Relaxed structures from a DFT study of an O vacancy near the interface of amorphous HfO2 on amorphous Al2O3

They can include metastable forms and reference structures, such as a clean host or a free molecule. Learned potentials proposed many of the starting structures, and made any amorphous part.

A reaction's end (Al52H2Hf40O157, charge +2), relaxed in r2SCAN:
251
Lattice="11 0 0 0 11 0 0 0 23.3476" pbc="T T T"
O 0.727 4.48 0.098
Hf 0.049 6.522 0.172
Hf 1.171 9.45 0.338
O 2.415 0.123 0.539
Hf 4.668 2.328 0.453
O 9.661 3.067 0.49
O 3.754 5.403 0.489
O 7.1 7.261 0.632
Hf 8.144 1.845 0.794
Hf 4.505 9.953 0.865
O 10.071 8.207 1.146
Hf 8.079 8.944 1.077
O 1.705 7.532 1.2
O 4.417 7.797 1.267
O 7.537 4.971 1.498
O 8.563 10.994 1.482
O 0.944 1.847 1.665
Hf 5.391 5.818 1.739
O 6.296 9.84 1.705
O 4.397 1.216 2.04
O 5.082 3.794 2.006
O 10.27 5.674 2.035
Hf 0.054 3.688 2.058
O 0.974 9.708 2.396
O 3.514 9.921 2.596
Hf 2.367 0.671 2.731
O 7.06 1.803 2.651
O 1.724 4.267 2.804
Hf 2.955 7.985 3.026
Hf 10.819 8.057 3.08
O 8.329 9.023 3.128
Hf 8.474 5.259 3.214
O 3.95 6.253 3.239
Hf 7.318 10.881 3.305
O 9.546 3.479 3.504
O 6.632 6.386 3.456
Hf 5.253 2.634 3.676
O 1.333 6.935 3.748
O 3.448 1.848 4.139
O 9.366 6.981 4.107
O 7.102 4.006 4.343
Hf 2.564 5.078 4.344
O 8.908 0.491 4.44
O 1.256 0.766 4.422
Hf 7.337 7.957 4.603
O 6.208 9.709 4.617
O 4.482 4.29 4.736
O 3.178 8.583 4.9
O 10.76 9.048 4.869
Hf 8.389 2.448 4.993
O 6.407 1.587 5.166
Hf 10.715 0.018 5.415
O 1.776 3.461 5.426
Hf 5.987 5.424 5.547
O 5.63 7.428 5.739
O 7.904 6.113 5.774
Hf 2.529 1.591 6.035
Hf 4.609 9.277 5.975
O 4.12 0.256 6.089
O 10.226 1.977 6.092
Hf 10.092 7.434 6.124
O 8.425 8.748 6.079
O 2.052 5.89 6.178
O 10.306 5.415 6.314
O 8.173 3.231 6.829
H 3.921 5.755 6.786
O 1.357 10.983 6.808
Hf 0.805 4.214 7.028
O 4.405 2.89 7.066
Hf 5.596 1.253 7.207
H 4.461 6.099 7.198
O 0.682 8.192 7.316
O 9.864 10.583 7.355
O 7.702 0.827 7.516
O 6.345 5.02 7.51
Hf 8.514 5.126 7.553
Hf 7.893 9.843 7.657
O 5.861 10.075 7.656
O 1.638 2.446 7.794
Hf 2.283 7.155 7.796
O 3.659 8.669 7.804
O 9.192 7.208 7.924
Hf 9.427 1.828 8.03
O 10.126 3.818 8.355
Hf 0.573 10.037 8.419
O 1.433 5.415 8.5
O 3.888 0.778 8.658
Hf 5.007 4.02 8.736
O 6.054 2.308 8.981
O 10.979 0.835 9.335
O 4.206 5.898 9.405
Hf 4.283 9.907 9.41
O 8.446 9.429 9.481
Hf 2.265 1.694 9.614
O 3.223 3.547 9.634
O 8.432 5.454 9.557
O 2.129 10.361 9.736
O 2.161 7.349 9.892
Hf 9.421 7.394 9.941
O 10.99 8.713 9.937
O 8.902 2.216 9.963
O 5.842 8.455 9.997
Hf 2.249 5.25 10.323
O 5.807 10.919 10.446
Hf 9.638 4.062 10.538
O 0.845 3.797 10.559
O 5.674 3.962 10.822
Hf 5.664 1.86 10.941
Hf 4.644 7.142 10.929
O 10.529 6.073 11.024
Hf 7.24 9.651 11.12
O 3.745 1.559 11.232
O 3.656 8.942 11.208
Hf 10.169 0.866 11.302
Hf 1.532 8.923 11.385
O 8.368 7.903 11.53
O 1.308 1.447 11.552
O 8.195 0.359 11.782
O 3.222 6.006 12.007
O 10.203 2.707 12.114
O 8.299 4.42 12.066
Al 6.568 4.719 12.101
O 6.206 6.474 12.053
O 10.974 10.14 12.097
Al 0.91 3.175 12.226
Al 2.764 1.213 12.71
O 6.474 2.124 12.765
Al 10.766 6.28 12.785
O 1.125 7.473 12.832
Al 7.512 7.334 13.027
O 6.835 9.099 13.038
O 0.679 4.783 13.09
O 2.136 10.452 13.19
Al 8.117 1.351 13.379
O 2.268 2.901 13.359
O 4.278 0.626 13.606
O 9.09 6.341 13.574
Al 2.753 6.625 13.639
O 9.822 0.739 13.673
O 6.612 4.593 13.886
Al 0.336 10.678 13.875
Al 8.403 4.549 14.01
O 3.563 8.205 13.985
Al 5.616 1.545 14.231
O 8.651 2.814 14.322
Al 3.591 10.021 14.252
O 4.384 5.866 14.469
O 7.018 0.482 14.565
Al 1.534 4.103 14.678
Al 6.832 9.718 14.705
O 6.76 7.294 14.764
O 0.87 1.204 14.879
Al 10.235 2.118 14.928
Al 4.902 7.529 15.028
Al 5.391 4.612 15.14
O 1.959 5.852 15.073
O 10.827 9.633 15.202
O 10.841 3.821 15.335
O 5.174 9.497 15.315
O 5.209 2.802 15.415
O 8.23 9.172 15.635
O 8.434 5.204 15.812
O 3.091 10.841 15.755
Al 8.213 7.3 15.917
Al 2.197 1.359 16.032
O 2.41 3.211 15.983
O 9.989 7.072 16.213
O 9.653 1.204 16.331
Al 10.259 5.19 16.44
Al 9.325 10.407 16.366
Al 0.064 8.448 16.49
O 4.294 7.322 16.685
Al 2.305 6.266 16.814
O 5.854 4.898 16.887
Al 4.343 10.315 16.994
O 1.629 7.921 17.14
Al 5.515 2.395 17.179
Al 7.637 4.669 17.339
O 0.752 5.49 17.346
O 5.329 0.717 17.364
O 7.255 2.855 17.367
O 7.354 7.173 17.497
Al 8.513 1.649 17.57
O 10.353 9.677 17.629
O 8.023 10.967 17.634
O 2.507 1.557 17.738
Al 2.546 3.397 17.773
Al 5.606 7.626 17.814
O 3.203 5.183 17.926
O 9.603 4.395 17.951
O 5.501 9.337 18.022
O 2.953 10.075 18.179
O 4.415 3.166 18.423
Al 4.918 4.987 18.461
Al 2.115 8.663 18.669
Al 6.832 10.273 18.695
O 1.183 3.524 18.946
Al 0.177 5.013 19.009
O 9.115 2.065 19.145
O 7.614 5.132 19.083
Al 2.686 0.504 19.231
O 5.346 6.595 19.19
Al 10.691 10.371 19.224
Al 7.969 6.989 19.293
O 0.855 0.628 19.524
O 9.678 6.95 19.535
O 7.551 8.857 19.543
Al 8.817 3.851 19.591
O 0.694 8.999 19.679
O 1.088 6.254 19.949
O 3.061 7.902 19.916
O 6.69 0.431 20.116
Al 1.003 2.284 20.187
O 2.755 1.97 20.294
O 5.356 4.445 20.273
Al 3.975 3.205 20.362
Al 10.994 7.573 20.437
O 9.447 10.784 20.382
Al 8.257 1.287 20.537
O 10.278 4.232 20.531
O 3.788 10.626 20.525
Al 2.67 6.294 20.742
O 7.857 3.069 20.905
Al 5.701 6.096 20.987
O 2.969 4.519 21.097
O 7.261 6.969 21.084
Al 3.961 8.879 21.128
Al 5.258 0.343 21.259
Al 7.207 8.726 21.256
O 5.067 2.259 21.406
Al 6.371 3.501 21.644
O 4.298 6.963 21.707
O 5.622 9.375 21.662
O 0.454 2.372 21.892
Al 9.545 10.628 22.121
O 0.083 8.093 22.162
O 8.471 1.007 22.316
Al 10.36 3.839 22.306
O 6.319 5.104 22.449
O 1.924 6.325 22.407
O 8.402 9.305 22.432
O 9.436 5.534 22.696
O 3.054 8.926 22.759
Al 2.486 4.53 22.865
O 0.073 10.933 22.908
O 5.119 0.454 23.035
O 2.79 2.771 23.227
Al 7.761 5.784 23.227
Al 1.326 1.497 23.26
O 6.598 2.736 23.31
Al 3.294 7.114 23.332

A reaction's end (Al52H2Hf40O157, charge +2), relaxed in HSE06:
251
Lattice="11 0 0 0 11 0 0 0 23.3476" pbc="T T T"
O 0.721 4.479 0.089
Hf 0.049 6.518 0.167
Hf 1.172 9.444 0.34
Hf 4.67 2.363 0.442
O 2.403 0.127 0.526
O 9.666 3.053 0.491
O 3.759 5.4 0.462
O 7.114 7.256 0.629
Hf 8.146 1.824 0.79
Hf 4.54 9.933 0.802
Hf 8.086 8.944 1.091
O 1.713 7.509 1.179
O 4.427 7.806 1.219
O 10.091 8.213 1.162
O 7.555 4.972 1.497
O 8.579 10.983 1.504
O 0.946 1.844 1.662
Hf 5.404 5.837 1.722
O 6.31 9.856 1.697
O 4.383 1.288 2.04
Hf 0.047 3.688 2.043
O 5.114 3.812 1.977
O 10.291 5.688 2.048
O 1.04 9.63 2.417
O 3.551 9.952 2.516
O 7.071 1.783 2.643
Hf 2.405 0.695 2.716
O 1.744 4.227 2.763
Hf 2.952 8.043 2.982
Hf 10.829 8.011 3.092
O 8.309 9.001 3.144
Hf 8.451 5.253 3.229
O 3.942 6.294 3.165
Hf 7.342 10.87 3.337
O 6.634 6.384 3.443
O 9.556 3.489 3.511
Hf 5.288 2.653 3.656
O 1.369 6.916 3.769
O 3.472 1.874 4.147
O 9.368 6.964 4.132
Hf 2.616 5.095 4.237
O 1.282 0.802 4.405
O 7.116 3.996 4.371
O 8.944 0.513 4.462
O 4.518 4.316 4.639
Hf 7.315 7.918 4.619
O 6.209 9.681 4.633
O 3.2 8.718 4.81
O 10.763 9.051 4.864
Hf 8.403 2.459 5.001
O 6.441 1.564 5.153
Hf 10.772 0.035 5.416
O 1.834 3.602 5.502
Hf 5.941 5.397 5.683
O 7.898 6.107 5.805
O 5.605 7.393 5.775
Hf 2.613 1.62 6.032
Hf 4.606 9.249 5.977
O 4.126 0.227 6.106
O 2.637 6.183 6.088
Hf 10.082 7.466 6.136
O 8.412 8.749 6.075
O 10.31 2.01 6.156
O 10.427 5.473 6.362
H 3.378 5.623 6.48
O 8.241 3.224 6.829
O 1.375 10.983 6.8
O 4.342 2.771 6.966
H 4.415 5.192 6.979
Hf 0.708 4.03 7.088
Hf 5.603 1.213 7.212
O 0.697 8.189 7.315
O 9.864 10.585 7.354
O 7.696 0.808 7.541
O 6.505 4.971 7.61
Hf 8.554 5.147 7.579
Hf 7.9 9.821 7.665
O 5.873 10.056 7.662
O 1.664 2.379 7.821
O 3.655 8.704 7.839
Hf 2.302 7.216 7.885
O 9.19 7.24 7.939
Hf 9.392 1.799 8.06
O 1.612 5.309 8.316
O 10.101 3.797 8.409
Hf 0.576 10.062 8.415
Hf 4.917 4.095 8.575
O 3.93 0.769 8.708
O 6.002 2.386 8.901
O 10.968 0.827 9.348
O 4.157 5.96 9.371
Hf 4.319 9.904 9.447
O 8.425 9.416 9.495
Hf 2.299 1.663 9.645
O 8.481 5.49 9.578
O 3.247 3.526 9.655
O 2.135 10.361 9.749
O 2.004 7.289 9.889
O 10.972 8.761 9.943
O 8.904 2.209 9.991
Hf 9.414 7.415 9.965
O 5.848 8.473 10.039
Hf 2.251 5.241 10.284
O 5.834 10.963 10.464
O 0.838 3.828 10.56
Hf 9.631 4.073 10.571
O 5.664 4.03 10.796
Hf 5.614 1.946 10.86
Hf 4.692 7.102 10.942
O 10.518 6.088 11.049
O 3.622 8.857 11.16
Hf 7.247 9.677 11.15
Hf 10.183 0.876 11.324
O 3.732 1.547 11.261
Hf 1.504 8.92 11.392
O 1.307 1.462 11.559
O 8.387 7.935 11.566
O 8.233 0.346 11.803
O 3.217 6.002 11.974
O 10.216 2.723 12.125
O 8.299 4.419 12.081
Al 6.573 4.71 12.102
O 6.242 6.472 12.069
O 10.983 10.146 12.123
Al 0.916 3.194 12.231
Al 2.752 1.218 12.737
O 6.458 2.124 12.702
Al 10.771 6.281 12.801
O 1.127 7.473 12.844
Al 7.528 7.342 13.047
O 0.685 4.79 13.103
O 6.822 9.098 13.053
O 2.138 10.457 13.2
Al 8.113 1.364 13.364
O 2.256 2.904 13.371
O 4.257 0.642 13.636
O 9.096 6.335 13.589
Al 2.758 6.623 13.627
O 9.83 0.758 13.674
O 6.612 4.589 13.886
Al 0.334 10.687 13.893
Al 8.399 4.555 14.019
O 3.57 8.208 13.975
Al 5.612 1.571 14.19
O 8.641 2.818 14.316
Al 3.588 10.027 14.267
O 7.004 0.5 14.536
O 4.39 5.876 14.451
Al 1.525 4.103 14.688
Al 6.822 9.739 14.707
O 6.765 7.293 14.775
O 0.864 1.204 14.895
Al 10.225 2.122 14.928
Al 4.904 7.536 15.024
Al 5.392 4.624 15.135
O 1.972 5.849 15.07
O 10.812 9.64 15.212
O 10.829 3.825 15.336
O 5.168 9.507 15.315
O 5.212 2.813 15.396
O 8.216 9.187 15.638
O 8.432 5.203 15.824
O 3.077 10.835 15.768
Al 8.205 7.315 15.931
Al 2.195 1.36 16.038
O 2.401 3.207 15.987
O 9.977 7.081 16.221
O 9.63 1.206 16.326
Al 10.247 5.192 16.445
Al 9.32 10.412 16.37
Al 0.053 8.454 16.498
O 4.305 7.324 16.679
Al 2.291 6.264 16.809
O 5.849 4.897 16.882
Al 4.34 10.327 16.997
O 1.62 7.921 17.138
Al 5.51 2.407 17.161
Al 7.628 4.672 17.343
O 0.744 5.489 17.339
O 5.319 0.732 17.361
O 7.248 2.86 17.365
O 7.35 7.181 17.507
Al 8.496 1.648 17.569
O 10.352 9.69 17.632
O 8.014 10.966 17.641
O 2.506 1.558 17.739
Al 2.549 3.397 17.773
Al 5.606 7.635 17.812
O 3.195 5.187 17.916
O 9.608 4.397 17.959
O 5.499 9.347 18.015
O 2.95 10.076 18.183
O 4.41 3.178 18.411
Al 4.909 4.996 18.45
Al 2.108 8.665 18.666
Al 6.826 10.273 18.704
O 1.19 3.522 18.947
Al 0.179 5.003 19.006
O 9.103 2.061 19.14
O 7.617 5.132 19.083
Al 2.688 0.505 19.228
O 5.343 6.596 19.182
Al 10.694 10.377 19.227
Al 7.956 6.992 19.304
O 0.861 0.63 19.531
Al 8.82 3.848 19.587
O 9.66 6.969 19.553
O 7.52 8.859 19.559
O 0.689 8.999 19.676
O 1.079 6.258 19.936
O 3.053 7.905 19.909
O 6.687 0.427 20.127
Al 1.016 2.285 20.189
O 2.766 1.97 20.287
O 5.357 4.448 20.262
Al 3.977 3.215 20.351
Al 10.989 7.574 20.436
O 9.448 10.782 20.381
Al 8.259 1.282 20.537
O 10.282 4.222 20.528
O 3.799 10.625 20.518
Al 2.663 6.296 20.729
O 7.867 3.064 20.903
Al 5.694 6.092 20.981
O 2.966 4.524 21.08
O 7.245 6.973 21.084
Al 3.952 8.878 21.121
Al 5.251 0.364 21.257
Al 7.187 8.725 21.272
O 5.069 2.274 21.395
Al 6.381 3.501 21.635
O 4.288 6.962 21.688
O 5.604 9.372 21.707
O 0.457 2.366 21.889
Al 9.542 10.615 22.118
O 0.076 8.085 22.161
O 8.475 0.995 22.314
Al 10.358 3.832 22.303
O 6.326 5.101 22.441
O 1.915 6.316 22.39
O 8.391 9.303 22.439
O 9.437 5.521 22.697
O 3.033 8.921 22.738
Al 2.483 4.532 22.849
O 0.062 10.915 22.913
O 5.114 0.482 23.028
O 2.787 2.778 23.212
Al 7.767 5.776 23.228
Al 1.327 1.5 23.26
O 6.612 2.728 23.296
Al 3.286 7.105 23.314

A reaction's end (Al52H2Hf40O157, charge +2), relaxed in HSE06:
251
Lattice="11 0 0 0 11 0 0 0 23.3476" pbc="T T T"
O 0.721 4.479 0.096
Hf 0.042 6.517 0.168
Hf 1.161 9.446 0.331
Hf 4.66 2.331 0.444
O 2.398 0.123 0.529
O 9.655 3.058 0.486
O 3.754 5.401 0.477
O 7.109 7.255 0.624
Hf 8.133 1.84 0.783
Hf 4.502 9.947 0.845
O 10.071 8.206 1.142
Hf 8.074 8.94 1.064
O 1.702 7.531 1.182
O 4.409 7.791 1.26
O 7.517 4.968 1.499
O 8.549 10.992 1.477
O 0.942 1.849 1.66
Hf 5.374 5.812 1.746
O 6.292 9.834 1.691
O 4.375 1.224 2.029
O 5.07 3.789 2.004
O 10.257 5.668 2.028
Hf 0.047 3.688 2.054
O 0.975 9.694 2.391
O 7.04 1.79 2.639
O 3.506 9.92 2.566
Hf 2.364 0.667 2.717
O 1.699 4.266 2.826
Hf 2.948 7.99 3.011
Hf 10.808 8.06 3.08
O 8.318 9.013 3.117
Hf 8.466 5.255 3.207
O 3.934 6.252 3.228
Hf 7.317 10.872 3.293
O 9.533 3.478 3.496
O 6.628 6.378 3.462
Hf 5.247 2.63 3.675
O 1.329 6.95 3.738
O 3.446 1.834 4.137
O 9.359 6.976 4.106
O 7.105 4.005 4.346
Hf 2.565 5.081 4.347
O 8.9 0.495 4.43
O 1.249 0.76 4.414
Hf 7.334 7.95 4.604
O 6.213 9.704 4.617
O 4.486 4.295 4.73
O 3.2 8.598 4.876
O 10.743 9.043 4.867
Hf 8.383 2.445 4.997
O 6.407 1.595 5.166
Hf 10.705 0.015 5.412
O 1.785 3.462 5.436
Hf 5.998 5.414 5.557
O 5.632 7.421 5.738
O 7.91 6.111 5.779
Hf 2.508 1.574 6.013
Hf 4.614 9.278 5.974
O 4.116 0.262 6.111
O 10.216 1.962 6.091
Hf 10.083 7.432 6.126
O 8.416 8.742 6.085
O 2.06 5.897 6.174
O 10.32 5.419 6.33
O 8.186 3.232 6.833
H 3.926 5.737 6.817
O 1.339 10.978 6.795
Hf 0.822 4.211 7.038
O 4.452 2.915 7.087
Hf 5.592 1.263 7.227
H 4.464 6.094 7.223
O 0.672 8.195 7.316
O 9.857 10.581 7.353
O 7.699 0.828 7.529
O 6.363 5.03 7.522
Hf 8.53 5.127 7.558
Hf 7.891 9.846 7.657
O 5.861 10.068 7.658
O 1.656 2.433 7.79
Hf 2.272 7.162 7.793
O 3.661 8.66 7.798
O 9.197 7.201 7.928
Hf 9.426 1.832 8.035
O 10.14 3.815 8.358
Hf 0.566 10.043 8.421
O 1.479 5.4 8.493
O 3.914 0.778 8.682
Hf 5.035 4.028 8.757
O 6.066 2.308 9.006
O 10.976 0.826 9.336
O 4.232 5.897 9.443
Hf 4.294 9.896 9.412
O 8.432 9.408 9.478
Hf 2.289 1.695 9.618
O 3.245 3.544 9.64
O 8.452 5.452 9.562
O 2.135 10.355 9.724
O 2.147 7.339 9.883
Hf 9.418 7.395 9.945
O 10.988 8.72 9.938
O 8.931 2.221 9.973
O 5.842 8.458 10.014
Hf 2.28 5.255 10.324
Hf 9.655 4.07 10.55
O 5.806 10.912 10.469
O 0.863 3.821 10.574
O 5.686 3.956 10.845
Hf 5.659 1.855 10.953
O 10.52 6.081 11.039
Hf 4.664 7.142 10.959
Hf 7.249 9.651 11.131
O 3.742 1.559 11.246
O 3.648 8.931 11.199
Hf 10.183 0.878 11.312
Hf 1.532 8.918 11.378
O 1.315 1.456 11.547
O 8.377 7.909 11.54
O 8.209 0.357 11.783
O 3.227 6.018 12.015
O 10.219 2.719 12.119
O 8.311 4.42 12.077
Al 6.586 4.714 12.114
O 6.227 6.468 12.064
O 10.992 10.147 12.102
Al 0.921 3.185 12.233
Al 2.761 1.215 12.721
O 6.479 2.115 12.772
Al 10.772 6.28 12.793
O 1.127 7.474 12.835
Al 7.527 7.332 13.037
O 6.842 9.092 13.043
O 0.688 4.788 13.103
O 2.142 10.463 13.204
Al 8.12 1.347 13.382
O 2.261 2.896 13.372
O 4.279 0.633 13.615
O 9.097 6.339 13.585
Al 2.751 6.63 13.647
O 9.832 0.747 13.666
O 6.621 4.592 13.894
Al 0.341 10.681 13.881
Al 8.412 4.547 14.017
O 3.566 8.208 13.989
Al 5.623 1.541 14.238
O 8.653 2.811 14.321
Al 3.595 10.028 14.261
O 4.391 5.87 14.472
O 7.022 0.472 14.563
Al 1.527 4.103 14.687
Al 6.833 9.707 14.708
O 6.766 7.303 14.771
O 0.865 1.202 14.893
Al 10.235 2.118 14.928
Al 4.902 7.531 15.032
Al 5.396 4.615 15.141
O 1.965 5.85 15.079
O 10.821 9.637 15.205
O 10.833 3.824 15.338
O 5.173 9.501 15.313
O 5.214 2.803 15.414
O 8.23 9.172 15.644
O 8.435 5.204 15.821
O 3.098 10.851 15.76
Al 8.213 7.302 15.925
Al 2.197 1.363 16.034
O 2.402 3.209 15.988
O 9.986 7.075 16.219
O 9.64 1.204 16.326
Al 10.252 5.191 16.446
Al 9.324 10.41 16.366
Al 0.057 8.453 16.493
O 4.303 7.323 16.687
Al 2.291 6.263 16.817
O 5.851 4.893 16.888
Al 4.344 10.325 16.998
O 1.622 7.92 17.142
Al 5.514 2.404 17.179
Al 7.631 4.675 17.345
O 0.744 5.489 17.348
O 5.331 0.725 17.37
O 7.253 2.861 17.369
O 7.352 7.166 17.502
Al 8.505 1.651 17.566
O 10.357 9.688 17.628
O 8.022 10.97 17.634
O 2.502 1.558 17.738
Al 2.543 3.397 17.775
Al 5.609 7.63 17.814
O 3.194 5.182 17.921
O 9.603 4.399 17.959
O 5.502 9.342 18.014
O 2.951 10.077 18.179
O 4.407 3.172 18.417
Al 4.907 4.992 18.454
Al 2.11 8.666 18.668
Al 6.828 10.278 18.69
O 1.182 3.524 18.948
Al 0.172 5.008 19.012
O 9.107 2.064 19.14
O 7.613 5.131 19.086
Al 2.682 0.505 19.228
O 5.337 6.594 19.184
Al 10.69 10.376 19.224
Al 7.965 6.989 19.296
O 0.856 0.629 19.528
O 9.671 6.953 19.545
O 7.542 8.861 19.534
Al 8.814 3.847 19.588
O 0.687 8.999 19.674
O 1.083 6.253 19.947
O 3.049 7.905 19.917
O 6.684 0.427 20.117
Al 1.007 2.285 20.188
O 2.756 1.972 20.287
O 5.348 4.447 20.264
Al 3.97 3.211 20.356
Al 10.992 7.572 20.434
O 9.444 10.788 20.377
Al 8.251 1.285 20.529
O 10.274 4.222 20.532
O 3.784 10.625 20.52
Al 2.665 6.296 20.74
O 7.851 3.061 20.895
Al 5.697 6.096 20.977
O 2.965 4.522 21.091
O 7.246 6.98 21.069
Al 3.954 8.879 21.123
Al 7.196 8.732 21.243
Al 5.25 0.344 21.252
O 5.06 2.264 21.4
Al 6.368 3.501 21.632
O 4.291 6.962 21.696
O 5.613 9.376 21.66
O 0.455 2.371 21.89
Al 9.536 10.63 22.114
O 0.081 8.084 22.159
O 8.465 1.007 22.308
Al 10.355 3.834 22.306
O 6.328 5.103 22.428
O 1.918 6.318 22.402
O 8.39 9.31 22.422
O 9.43 5.524 22.698
O 3.051 8.925 22.754
Al 2.481 4.531 22.856
O 0.06 10.925 22.905
O 5.106 0.458 23.025
O 2.784 2.775 23.22
Al 7.757 5.771 23.233
Al 1.32 1.501 23.259
O 6.59 2.736 23.299
Al 3.288 7.111 23.323
